Relaxed surfaces of CdCr2O4 (Fd-3m)

Miller indices refer to the conventional cell with roughly a = 8.6 Å. A slab's termination, or an adsorbate's site, needn't be the most stable one. Unless it was free, the lattice is the bulk crystal's, which may come from another functional.

A (100) slab with O added as an adsorbate (8 Cd, 16 Cr and 33 O atoms, net moment 1.2 μB), relaxed in RPBE with the first 33 atoms held:
57
Lattice="8.787 0 0 0 8.787 0 0 0 23.1076" pbc="T T F"
Cd 3.295 1.098 5.73
O 8.53 0.259 7.007
O 6.847 1.938 7.007
O 4.135 4.65 7.007
O 2.456 6.333 7.007
Cr 8.751 2.201 7.243
O 2.038 2.356 7.193
O 0.218 4.176 7.223
Cr 2.192 4.429 7.243
Cr 4.398 6.554 7.243
O 6.372 6.808 7.223
O 4.553 8.628 7.193
Cr 6.626 8.782 7.243
Cd 5.523 3.326 7.943
Cd 1.067 7.657 7.943
O 0.193 2.374 9.129
O 2.019 4.2 9.129
O 4.571 6.784 9.129
O 6.397 8.61 9.129
Cr 4.357 0.036 9.199
Cr 2.233 2.16 9.199
Cr 8.768 4.412 9.199
Cr 6.609 6.572 9.199
O 2.366 0.169 9.351
O 4.225 2.028 9.351
O 6.758 4.561 9.378
O 8.619 6.422 9.378
Cd 7.689 1.098 10.304
Cd 3.295 5.492 10.304
O 4.226 0.168 11.229
O 2.365 2.029 11.229
O 8.618 4.562 11.257
O 6.759 6.421 11.257
Cr 4.366 2.178 11.413
Cr 6.63 4.439 11.406
Cr 0.024 6.558 11.388
O 1.982 6.787 11.41
Cr 2.218 8.739 11.408
O 6.414 2.391 11.477
O 4.597 4.216 11.467
O 0.184 8.597 11.475
Cd 1.12 3.268 12.629
Cd 5.455 7.727 12.644
Cr 4.344 4.413 13.349
Cr 0.017 0.024 13.36
Cr 6.592 2.156 13.359
O 4.608 2.424 13.373
O 6.433 4.24 13.418
O 0.204 6.729 13.387
O 2.05 8.502 13.353
O 2.437 4.699 13.519
O 6.864 0.243 13.594
O 8.541 1.931 13.591
O 4.118 6.356 13.607
Cr 2.233 6.608 13.828
Cd 7.704 5.522 14.797
O 2.01 6.684 15.396

A (100) slab with CO added as an adsorbate (1 C, 8 Cd, 16 Cr and 33 O atoms, net moment 0.2 μB), relaxed in RPBE with the first 33 atoms held:
58
Lattice="8.787 0 0 0 8.787 0 0 0 23.1076" pbc="T T F"
Cd 3.295 1.098 5.73
O 8.53 0.259 7.007
O 6.847 1.938 7.007
O 4.135 4.65 7.007
O 2.456 6.333 7.007
Cr 8.751 2.201 7.243
O 2.038 2.356 7.193
O 0.218 4.176 7.223
Cr 2.192 4.429 7.243
Cr 4.398 6.554 7.243
O 6.372 6.808 7.223
O 4.553 8.628 7.193
Cr 6.626 8.782 7.243
Cd 5.523 3.326 7.943
Cd 1.067 7.657 7.943
O 0.193 2.374 9.129
O 2.019 4.2 9.129
O 4.571 6.784 9.129
O 6.397 8.61 9.129
Cr 4.357 0.036 9.199
Cr 2.233 2.16 9.199
Cr 8.768 4.412 9.199
Cr 6.609 6.572 9.199
O 2.366 0.169 9.351
O 4.225 2.028 9.351
O 6.758 4.561 9.378
O 8.619 6.422 9.378
Cd 7.689 1.098 10.304
Cd 3.295 5.492 10.304
O 4.226 0.168 11.229
O 2.365 2.029 11.229
O 8.618 4.562 11.257
O 6.759 6.421 11.257
Cr 2.218 0 11.417
Cr 4.371 2.176 11.403
Cr 6.63 4.432 11.405
Cr 8.771 6.552 11.412
O 6.41 2.389 11.469
O 4.593 4.208 11.46
O 2.021 6.749 11.534
O 0.181 8.588 11.467
Cd 5.463 7.715 12.646
Cd 1.131 3.268 12.658
Cr 8.772 0.05 13.348
Cr 4.347 4.391 13.336
Cr 6.573 2.168 13.351
O 4.612 2.417 13.382
O 6.434 4.232 13.402
O 0.136 6.769 13.413
O 1.964 8.613 13.377
Cr 2.205 6.617 13.514
O 6.832 0.267 13.598
O 8.508 1.949 13.579
O 2.466 4.623 13.613
O 4.167 6.307 13.589
Cd 7.623 5.535 14.873
C 2.322 6.755 15.577
O 2.505 6.882 16.699

A (100) slab (8 Cd, 16 Cr and 32 O atoms, net moment 0.2 μB), relaxed in RPBE with the first 33 atoms held:
56
Lattice="8.787 0 0 0 8.787 0 0 0 23.1076" pbc="T T F"
Cd 3.295 1.098 5.73
O 8.53 0.259 7.007
O 6.847 1.938 7.007
O 4.135 4.65 7.007
O 2.456 6.333 7.007
Cr 8.751 2.201 7.243
O 2.038 2.356 7.193
O 0.218 4.176 7.223
Cr 2.192 4.429 7.243
Cr 4.398 6.554 7.243
O 6.372 6.808 7.223
O 4.553 8.628 7.193
Cr 6.626 8.782 7.243
Cd 5.523 3.326 7.943
Cd 1.067 7.657 7.943
O 0.193 2.374 9.129
O 2.019 4.2 9.129
O 4.571 6.784 9.129
O 6.397 8.61 9.129
Cr 4.357 0.036 9.199
Cr 2.233 2.16 9.199
Cr 8.768 4.412 9.199
Cr 6.609 6.572 9.199
O 2.366 0.169 9.351
O 4.225 2.028 9.351
O 6.758 4.561 9.378
O 8.619 6.422 9.378
Cd 7.689 1.098 10.304
Cd 3.295 5.492 10.304
O 4.226 0.168 11.229
O 2.365 2.029 11.229
O 8.618 4.562 11.257
O 6.759 6.421 11.257
Cr 2.216 0.019 11.41
Cr 4.374 2.178 11.409
Cr 6.626 4.43 11.408
Cr 8.751 6.555 11.409
O 6.412 2.39 11.479
O 4.587 4.216 11.478
O 2.003 6.768 11.48
O 0.177 8.594 11.478
Cd 1.131 3.264 12.665
Cd 5.46 7.719 12.665
Cr 0.002 0.038 13.365
Cr 6.582 2.161 13.365
O 4.608 2.413 13.382
O 6.429 4.234 13.414
Cr 4.354 4.389 13.365
Cr 2.23 6.598 13.366
O 0.157 6.752 13.416
O 1.979 8.574 13.382
O 6.846 0.259 13.601
O 8.525 1.941 13.597
O 2.45 4.655 13.604
O 4.133 6.333 13.599
Cd 7.688 5.49 14.873
